Relaxed structures from a DFT study of CO adsorbed on Al-terminated θ-CuAl2(001) precovered with 10.9 O per nm²

They can include metastable forms and reference structures, such as a clean host or a free molecule. Learned potentials proposed many of the starting structures, and made any amorphous part.

A slab (Al64CCu24O17), relaxed in rev-vdW-DF2 with the first 48 atoms held:
106
Lattice="12.0884 0 0 0 12.0884 0 0 0 22.5" pbc="T T F"
Al 3.979 0.957 6
Al 10.023 0.957 6
Al 0.957 2.065 6
Al 7.001 2.065 6
Al 5.088 3.979 6
Al 11.132 3.979 6
Al 2.065 5.088 6
Al 8.11 5.088 6
Al 3.979 7.001 6
Al 10.023 7.001 6
Al 0.957 8.11 6
Al 7.001 8.11 6
Al 5.088 10.023 6
Al 11.132 10.023 6
Al 2.065 11.132 6
Al 8.11 11.132 6
Cu 0 0 7.218
Cu 6.044 0 7.218
Cu 3.022 3.022 7.218
Cu 9.066 3.022 7.218
Cu 0 6.044 7.218
Cu 6.044 6.044 7.218
Cu 3.022 9.066 7.218
Cu 9.066 9.066 7.218
Al 2.065 0.957 8.435
Al 8.11 0.957 8.435
Al 5.088 2.065 8.435
Al 11.132 2.065 8.435
Al 0.957 3.979 8.435
Al 7.001 3.979 8.435
Al 3.979 5.088 8.435
Al 10.023 5.088 8.435
Al 2.065 7.001 8.435
Al 8.11 7.001 8.435
Al 5.088 8.11 8.435
Al 11.132 8.11 8.435
Al 0.957 10.023 8.435
Al 7.001 10.023 8.435
Al 3.979 11.132 8.435
Al 10.023 11.132 8.435
Cu 0 0 9.653
Cu 6.044 0 9.653
Cu 3.022 3.022 9.653
Cu 9.066 3.022 9.653
Cu 0 6.044 9.653
Cu 6.044 6.044 9.653
Cu 3.022 9.066 9.653
Cu 9.066 9.066 9.653
Al 7.105 2.058 10.772
Al 5.197 3.987 10.767
Al 2.044 5.051 10.756
Al 6.942 8.116 10.756
Al 2.041 11.127 10.756
Al 10.027 0.869 10.85
Al 3.991 1.053 10.937
Al 11.132 4.021 10.858
Al 8.034 4.971 10.942
Al 3.988 6.997 10.875
Al 10.056 7.009 10.939
Al 0.928 8.05 10.85
Al 5.043 10.113 10.927
Al 8.009 11.076 10.869
Al 1.039 1.996 10.976
Al 11.045 9.974 10.997
Cu 6.049 0.177 12.045
Cu 6.045 6.098 11.972
Cu 9.278 2.905 12.077
Cu 3.274 3.307 12.063
Cu 8.943 8.918 12.141
Cu 2.998 9.065 12.051
Cu 0.105 5.878 12.2
Cu 11.95 11.845 12.172
O 0.781 1.592 12.783
C 10.956 4.166 12.975
Al 7.658 1.622 13.384
Al 1.605 10.586 13.423
Al 1.562 7.553 13.456
Al 1.819 4.665 13.58
Al 6.942 7.687 13.693
O 10.056 4.824 13.793
Al 4.445 6.293 13.839
Al 9.644 6.543 13.796
Al 4.519 9.329 13.796
Al 7.067 10.952 13.82
Al 4.443 0.15 13.924
Al 2.341 1.789 13.87
Al 11.792 2.616 13.911
Al 6.964 4.852 13.858
O 7.67 9.294 13.854
Al 4.895 3.211 13.954
O 6.744 3.026 14.109
O 2.607 11.997 14.071
O 2.666 6.229 14.208
O 0.89 9.087 14.341
O 8.266 0.155 14.375
O 7.92 6.323 14.428
Al 10.083 0.038 14.53
O 5.254 7.839 14.456
O 1.346 3.2 14.61
O 5.215 4.879 14.638
Al 11.214 9.18 14.632
O 5.312 10.76 14.585
O 4.1 1.782 14.672
O 10.845 1.528 14.848
O 10.543 7.634 14.761
O 10.56 10.63 15.194

A slab (Al64CCu24O17), relaxed in rev-vdW-DF2 with the first 48 atoms held:
106
Lattice="12.0884 0 0 0 12.0884 0 0 0 22.5" pbc="T T F"
Al 3.979 0.957 6
Al 10.023 0.957 6
Al 0.957 2.065 6
Al 7.001 2.065 6
Al 5.088 3.979 6
Al 11.132 3.979 6
Al 2.065 5.088 6
Al 8.11 5.088 6
Al 3.979 7.001 6
Al 10.023 7.001 6
Al 0.957 8.11 6
Al 7.001 8.11 6
Al 5.088 10.023 6
Al 11.132 10.023 6
Al 2.065 11.132 6
Al 8.11 11.132 6
Cu 0 0 7.218
Cu 6.044 0 7.218
Cu 3.022 3.022 7.218
Cu 9.066 3.022 7.218
Cu 0 6.044 7.218
Cu 6.044 6.044 7.218
Cu 3.022 9.066 7.218
Cu 9.066 9.066 7.218
Al 2.065 0.957 8.435
Al 8.11 0.957 8.435
Al 5.088 2.065 8.435
Al 11.132 2.065 8.435
Al 0.957 3.979 8.435
Al 7.001 3.979 8.435
Al 3.979 5.088 8.435
Al 10.023 5.088 8.435
Al 2.065 7.001 8.435
Al 8.11 7.001 8.435
Al 5.088 8.11 8.435
Al 11.132 8.11 8.435
Al 0.957 10.023 8.435
Al 7.001 10.023 8.435
Al 3.979 11.132 8.435
Al 10.023 11.132 8.435
Cu 0 0 9.653
Cu 6.044 0 9.653
Cu 3.022 3.022 9.653
Cu 9.066 3.022 9.653
Cu 0 6.044 9.653
Cu 6.044 6.044 9.653
Cu 3.022 9.066 9.653
Cu 9.066 9.066 9.653
Al 7.015 2.14 10.73
Al 6.932 8.155 10.749
Al 11.106 3.968 10.848
Al 3.912 6.913 10.787
Al 9.843 7.002 10.787
Al 0.924 8.151 10.753
Al 2.057 11.101 10.801
Al 8.049 11.155 10.839
Al 3.986 1.003 10.934
Al 1.043 1.995 10.924
Al 5.017 4.053 10.928
Al 1.957 4.918 10.898
Al 10.127 0.978 10.974
Al 7.976 4.977 11.004
Al 4.967 10.14 10.998
Al 11.044 10.121 11.029
Cu 11.799 6.184 11.937
Cu 6.082 0.211 11.999
Cu 6.004 6.183 11.986
Cu 2.971 8.881 12.047
Cu 9.164 3.042 12.1
Cu 8.998 9.09 12.101
Cu 0.138 0.006 12.199
Cu 3.092 3.002 12.294
Al 7.585 1.698 13.367
Al 1.549 10.499 13.473
Al 1.444 4.924 13.578
Al 1.546 7.613 13.633
O 0.291 6.324 13.745
Al 6.905 7.734 13.739
Al 7.218 10.958 13.736
Al 4.369 0.095 13.826
Al 6.899 4.846 13.83
O 7.797 9.267 13.79
Al 4.426 6.403 13.852
Al 0.696 1.762 13.951
O 0.373 3.564 14.017
Al 4.368 9.53 13.983
Al 10.213 0.132 14.121
C 3.418 1.856 14.122
Al 10.619 3.373 14.102
O 8.376 0.246 14.223
O 6.638 3.022 14.214
O 2.687 6.24 14.195
Al 4.821 3.234 14.295
O 3.112 10.886 14.294
O 0.71 9.085 14.358
O 7.806 6.315 14.549
O 5.201 7.975 14.48
O 5.566 10.838 14.484
O 11.036 1.639 14.643
O 5.176 4.965 14.659
Al 11.037 9.161 14.677
O 2.244 1.706 14.835
Al 9.559 6.253 14.89
O 10.577 10.762 14.944
O 9.982 4.633 15.098
O 10.249 7.759 15.212

A slab (Al64CCu24O17), relaxed in rev-vdW-DF2 with the first 48 atoms held:
106
Lattice="12.0884 0 0 0 12.0884 0 0 0 22.5" pbc="T T F"
Al 3.979 0.957 6
Al 10.023 0.957 6
Al 0.957 2.065 6
Al 7.001 2.065 6
Al 5.088 3.979 6
Al 11.132 3.979 6
Al 2.065 5.088 6
Al 8.11 5.088 6
Al 3.979 7.001 6
Al 10.023 7.001 6
Al 0.957 8.11 6
Al 7.001 8.11 6
Al 5.088 10.023 6
Al 11.132 10.023 6
Al 2.065 11.132 6
Al 8.11 11.132 6
Cu 0 0 7.218
Cu 6.044 0 7.218
Cu 3.022 3.022 7.218
Cu 9.066 3.022 7.218
Cu 0 6.044 7.218
Cu 6.044 6.044 7.218
Cu 3.022 9.066 7.218
Cu 9.066 9.066 7.218
Al 2.065 0.957 8.435
Al 8.11 0.957 8.435
Al 5.088 2.065 8.435
Al 11.132 2.065 8.435
Al 0.957 3.979 8.435
Al 7.001 3.979 8.435
Al 3.979 5.088 8.435
Al 10.023 5.088 8.435
Al 2.065 7.001 8.435
Al 8.11 7.001 8.435
Al 5.088 8.11 8.435
Al 11.132 8.11 8.435
Al 0.957 10.023 8.435
Al 7.001 10.023 8.435
Al 3.979 11.132 8.435
Al 10.023 11.132 8.435
Cu 0 0 9.653
Cu 6.044 0 9.653
Cu 3.022 3.022 9.653
Cu 9.066 3.022 9.653
Cu 0 6.044 9.653
Cu 6.044 6.044 9.653
Cu 3.022 9.066 9.653
Cu 9.066 9.066 9.653
Al 2.11 5.112 10.7
Al 7.035 2.017 10.762
Al 10.885 4.151 10.758
Al 4.006 6.98 10.793
Al 10.014 7.002 10.812
Al 0.9 8.068 10.813
Al 6.978 8.077 10.79
Al 2.093 11.057 10.792
Al 10.086 0.844 10.919
Al 3.946 1.001 10.899
Al 5.205 4.013 10.863
Al 5.005 10.034 10.946
Al 7.991 11.062 10.89
Al 11.076 10.151 11.094
Al 0.908 2.329 11.192
Al 8.099 5.069 11.218
Cu 5.929 0.025 12.046
Cu 3.189 3.198 12.03
Cu 5.965 6.155 12.028
Cu 3.024 8.867 12.036
Cu 9.111 2.743 12.107
Cu 0.048 5.901 12.079
Cu 8.989 9.026 12.103
Cu 0.504 0.092 12.285
C 11.907 3.717 12.335
O 8.465 4.56 12.996
Al 7.453 1.391 13.383
Al 1.58 4.455 13.444
Al 1.545 7.386 13.373
Al 1.537 10.299 13.524
Al 2.033 1.761 13.771
O 7.685 8.99 13.813
Al 7.123 10.67 13.755
Al 4.683 2.942 13.936
Al 6.82 4.624 13.941
Al 4.312 6.134 13.884
Al 6.842 7.44 13.995
Al 4.398 11.899 14.008
O 6.523 2.764 14.127
O 2.511 6.002 14.132
O 10.193 7.231 14.148
Al 10.911 8.802 14.061
Al 4.289 9.258 14.093
Al 11.348 3.073 14.232
O 0.643 8.79 14.187
Al 9.45 5.644 14.314
Al 10.022 11.999 14.327
O 8.207 12.063 14.325
O 3.074 10.669 14.435
O 10.769 1.429 14.508
O 3.746 1.427 14.551
O 1.124 3.095 14.636
O 5.015 4.633 14.594
O 5.07 7.69 14.61
O 10.471 10.376 14.636
O 5.523 10.545 14.598
O 7.675 6.037 14.823
O 10.444 4.384 14.934

A slab (Al64CCu24O17), relaxed in rev-vdW-DF2 with the first 48 atoms held:
106
Lattice="12.0884 0 0 0 12.0884 0 0 0 22.5" pbc="T T F"
Al 3.979 0.957 6
Al 10.023 0.957 6
Al 0.957 2.065 6
Al 7.001 2.065 6
Al 5.088 3.979 6
Al 11.132 3.979 6
Al 2.065 5.088 6
Al 8.11 5.088 6
Al 3.979 7.001 6
Al 10.023 7.001 6
Al 0.957 8.11 6
Al 7.001 8.11 6
Al 5.088 10.023 6
Al 11.132 10.023 6
Al 2.065 11.132 6
Al 8.11 11.132 6
Cu 0 0 7.218
Cu 6.044 0 7.218
Cu 3.022 3.022 7.218
Cu 9.066 3.022 7.218
Cu 0 6.044 7.218
Cu 6.044 6.044 7.218
Cu 3.022 9.066 7.218
Cu 9.066 9.066 7.218
Al 2.065 0.957 8.435
Al 8.11 0.957 8.435
Al 5.088 2.065 8.435
Al 11.132 2.065 8.435
Al 0.957 3.979 8.435
Al 7.001 3.979 8.435
Al 3.979 5.088 8.435
Al 10.023 5.088 8.435
Al 2.065 7.001 8.435
Al 8.11 7.001 8.435
Al 5.088 8.11 8.435
Al 11.132 8.11 8.435
Al 0.957 10.023 8.435
Al 7.001 10.023 8.435
Al 3.979 11.132 8.435
Al 10.023 11.132 8.435
Cu 0 0 9.653
Cu 6.044 0 9.653
Cu 3.022 3.022 9.653
Cu 9.066 3.022 9.653
Cu 0 6.044 9.653
Cu 6.044 6.044 9.653
Cu 3.022 9.066 9.653
Cu 9.066 9.066 9.653
Al 0.894 8.197 10.719
Al 7.044 2.095 10.751
Al 5.09 4.003 10.817
Al 1.989 5.019 10.774
Al 3.935 6.944 10.829
Al 6.976 8.076 10.807
Al 2.027 11.088 10.785
Al 3.987 0.902 10.874
Al 0.981 2.084 10.873
Al 8.048 11.128 10.853
Al 10.114 0.995 10.966
Al 11.041 4.103 10.991
Al 8.047 5.056 10.979
Al 10.076 7.063 10.985
Al 5.013 10.106 10.978
Al 11 10.177 11.079
Cu 6.061 0.146 12.008
Cu 5.963 6.072 12.03
Cu 0.136 6.184 12.045
Cu 2.987 8.982 12.001
Cu 9.096 3.019 12.12
Cu 0.165 0.087 12.159
Cu 3.206 2.735 12.207
Cu 9.031 9.094 12.155
Al 7.388 1.754 13.414
Al 1.439 7.749 13.446
O 3.217 4.429 13.543
Al 1.52 10.588 13.479
Al 1.524 5.017 13.668
Al 6.762 7.702 13.763
O 7.7 9.22 13.781
Al 7.167 10.931 13.776
Al 0.693 1.819 13.93
Al 4.402 12.083 13.937
Al 10.655 3.479 14.047
Al 6.72 4.898 14.03
Al 4.136 6.23 14.024
Al 4.282 9.454 14.015
Al 10.075 0.264 14.091
O 0.425 3.647 14.058
C 3.517 1.726 14.216
O 6.407 3.082 14.198
O 0.589 9.176 14.194
O 8.241 0.317 14.26
Al 10.87 9.244 14.288
O 3.076 10.83 14.349
Al 4.54 3.418 14.378
O 2.367 6.564 14.447
O 5.045 7.873 14.454
O 5.533 10.721 14.543
O 11.016 1.721 14.576
O 7.715 6.346 14.622
O 2.243 1.637 14.753
Al 9.48 6.312 14.824
O 10.454 10.829 14.765
O 9.996 4.72 15.047
O 5.148 5.058 14.986
O 10.294 7.775 14.962

A slab (Al64Cu24O16), relaxed in rev-vdW-DF2 with the first 48 atoms held:
104
Lattice="12.0884 0 0 0 12.0884 0 0 0 22.5" pbc="T T F"
Al 3.979 0.957 6
Al 10.023 0.957 6
Al 0.957 2.065 6
Al 7.001 2.065 6
Al 5.088 3.979 6
Al 11.132 3.979 6
Al 2.065 5.088 6
Al 8.11 5.088 6
Al 3.979 7.001 6
Al 10.023 7.001 6
Al 0.957 8.11 6
Al 7.001 8.11 6
Al 5.088 10.023 6
Al 11.132 10.023 6
Al 2.065 11.132 6
Al 8.11 11.132 6
Cu 0 0 7.218
Cu 6.044 0 7.218
Cu 3.022 3.022 7.218
Cu 9.066 3.022 7.218
Cu 0 6.044 7.218
Cu 6.044 6.044 7.218
Cu 3.022 9.066 7.218
Cu 9.066 9.066 7.218
Al 2.065 0.957 8.435
Al 8.11 0.957 8.435
Al 5.088 2.065 8.435
Al 11.132 2.065 8.435
Al 0.957 3.979 8.435
Al 7.001 3.979 8.435
Al 3.979 5.088 8.435
Al 10.023 5.088 8.435
Al 2.065 7.001 8.435
Al 8.11 7.001 8.435
Al 5.088 8.11 8.435
Al 11.132 8.11 8.435
Al 0.957 10.023 8.435
Al 7.001 10.023 8.435
Al 3.979 11.132 8.435
Al 10.023 11.132 8.435
Cu 0 0 9.653
Cu 6.044 0 9.653
Cu 3.022 3.022 9.653
Cu 9.066 3.022 9.653
Cu 0 6.044 9.653
Cu 6.044 6.044 9.653
Cu 3.022 9.066 9.653
Cu 9.066 9.066 9.653
Al 7.018 2.118 10.741
Al 1.037 2.016 10.838
Al 1.962 4.992 10.847
Al 3.935 6.923 10.807
Al 9.85 6.984 10.778
Al 0.962 8.128 10.772
Al 6.945 8.131 10.753
Al 2.103 11.112 10.789
Al 8.048 11.145 10.841
Al 11.123 3.963 10.85
Al 10.118 0.955 10.964
Al 4.012 1.071 10.98
Al 5.018 4.04 10.95
Al 7.975 4.962 10.999
Al 11.063 10.047 10.979
Al 5.004 10.125 10.991
Cu 6.07 0.17 12.03
Cu 6.02 6.154 11.992
Cu 11.8 6.167 11.95
Cu 9.203 3.051 12.101
Cu 3.013 8.919 12.059
Cu 9.014 9.072 12.091
Cu 0.151 11.988 12.155
Cu 3.003 3.164 12.256
Al 7.643 1.66 13.341
Al 1.679 10.515 13.5
Al 0.56 1.827 13.584
Al 1.528 4.891 13.619
Al 1.599 7.606 13.629
O 0.363 6.297 13.728
Al 6.914 7.689 13.732
Al 7.278 10.899 13.729
O 7.84 9.204 13.777
Al 6.861 4.784 13.86
Al 4.469 6.325 13.9
Al 4.431 9.558 13.985
Al 10.242 0.09 14.059
Al 4.596 0.175 14.146
Al 4.792 3.008 14.11
O 6.687 2.971 14.147
O 0.409 3.561 14.117
O 8.415 0.202 14.196
Al 10.616 3.421 14.151
O 2.732 6.254 14.224
O 0.788 9.09 14.366
O 3.217 11.007 14.355
O 11.016 1.645 14.51
O 5.216 7.948 14.469
O 5.149 4.814 14.623
O 7.795 6.27 14.563
O 5.682 10.775 14.582
Al 11.106 9.154 14.652
Al 9.545 6.253 14.914
O 10.629 10.75 14.924
O 10.282 7.754 15.146
O 10.006 4.652 15.186
